Relaxed structures: La2InGe

In La2InGe, every La atom was replaced by Y or Lu. Each began in the structure of La2InGe, and the atoms and the lattice relaxed within its symmetry.

La2InGe (Amm2), relaxed in AM05 (VASP):
{"group": "Amm2", "cell": {"a": 4.267, "b": 4.626, "c": 11.674}, "sites": [["Ge", "2b", 0.5, 0, 0.4431], ["In", "2a", 0, 0, 0.29], ["La", "2a", 0, 0, 0.0017], ["La", "2b", 0.5, 0, 0.7178]]}

La2InGe (Amm2), relaxed in r2SCAN+SOC (our DFT code):
{"group": "Amm2", "cell": {"a": 4.321, "b": 4.721, "c": 11.762}, "sites": [["Ge", "2b", 0.5, 0, 0.4438], ["In", "2a", 0, 0, 0.2892], ["La", "2a", 0, 0, 0.0001], ["La", "2b", 0.5, 0, 0.7194]]}

Y2InGe (Amm2), relaxed in PBEsol (our DFT code):
{"group": "Amm2", "cell": {"a": 4.087, "b": 4.38, "c": 11.003}, "sites": [["Ge", "2b", 0.5, 0, 0.45], ["In", "2a", 0, 0, 0.2822], ["Y", "2a", 0, 0, 0.0001], ["Y", "2b", 0.5, 0, 0.7202]]}

Y2InGe (Amm2), relaxed in r2SCAN+SOC (our DFT code):
{"group": "Amm2", "cell": {"a": 4.124, "b": 4.441, "c": 11.107}, "sites": [["Ge", "2b", 0.5, 0, 0.45], ["In", "2a", 0, 0, 0.2822], ["Y", "2a", 0, 0, 0.9996], ["Y", "2b", 0.5, 0, 0.7206]]}

Lu2InGe (Amm2), relaxed in PBEsol (our DFT code):
{"group": "Amm2", "cell": {"a": 4.001, "b": 4.284, "c": 10.74}, "sites": [["Ge", "2b", 0.5, 0, 0.4535], ["In", "2a", 0, 0, 0.2793], ["Lu", "2a", 0, 0, 0.9992], ["Lu", "2b", 0.5, 0, 0.7205]]}

Lu2InGe (Amm2), relaxed in AM05 (VASP):
{"group": "Amm2", "cell": {"a": 4.007, "b": 4.29, "c": 10.761}, "sites": [["Ge", "2b", 0.5, 0, 0.4531], ["In", "2a", 0, 0, 0.2795], ["Lu", "2a", 0, 0, 0.9993], ["Lu", "2b", 0.5, 0, 0.7205]]}

Lu2InGe (Amm2), relaxed in r2SCAN+SOC (our DFT code):
{"group": "Amm2", "cell": {"a": 4.028, "b": 4.326, "c": 10.812}, "sites": [["Ge", "2b", 0.5, 0, 0.4536], ["In", "2a", 0, 0, 0.2791], ["Lu", "2a", 0, 0, 0.9987], ["Lu", "2b", 0.5, 0, 0.721]]}

Y2InGe (Amm2), held on the lattice of La2InGe, relaxed in r2SCAN (our DFT code):
{"group": "Amm2", "cell": {"a": 4.322, "b": 4.722, "c": 11.766}, "sites": [["Ge", "2b", 0.5, 0, 0.4509], ["In", "2a", 0, 0, 0.2826], ["Y", "2a", 0, 0, 0.9957], ["Y", "2b", 0.5, 0, 0.7233]]}

Y2InGe (Amm2), held on the lattice of La2InGe, relaxed in PBEsol (our DFT code):
{"group": "Amm2", "cell": {"a": 4.26, "b": 4.621, "c": 11.654}, "sites": [["Ge", "2b", 0.5, 0, 0.4505], ["In", "2a", 0, 0, 0.2828], ["Y", "2a", 0, 0, 0.9967], ["Y", "2b", 0.5, 0, 0.7224]]}

Y2InGe (Amm2), held on the lattice of La2InGe, relaxed in r2SCAN+SOC (our DFT code):
{"group": "Amm2", "cell": {"a": 4.321, "b": 4.72, "c": 11.762}, "sites": [["Ge", "2b", 0.5, 0, 0.4508], ["In", "2a", 0, 0, 0.2826], ["Y", "2a", 0, 0, 0.9957], ["Y", "2b", 0.5, 0, 0.7233]]}
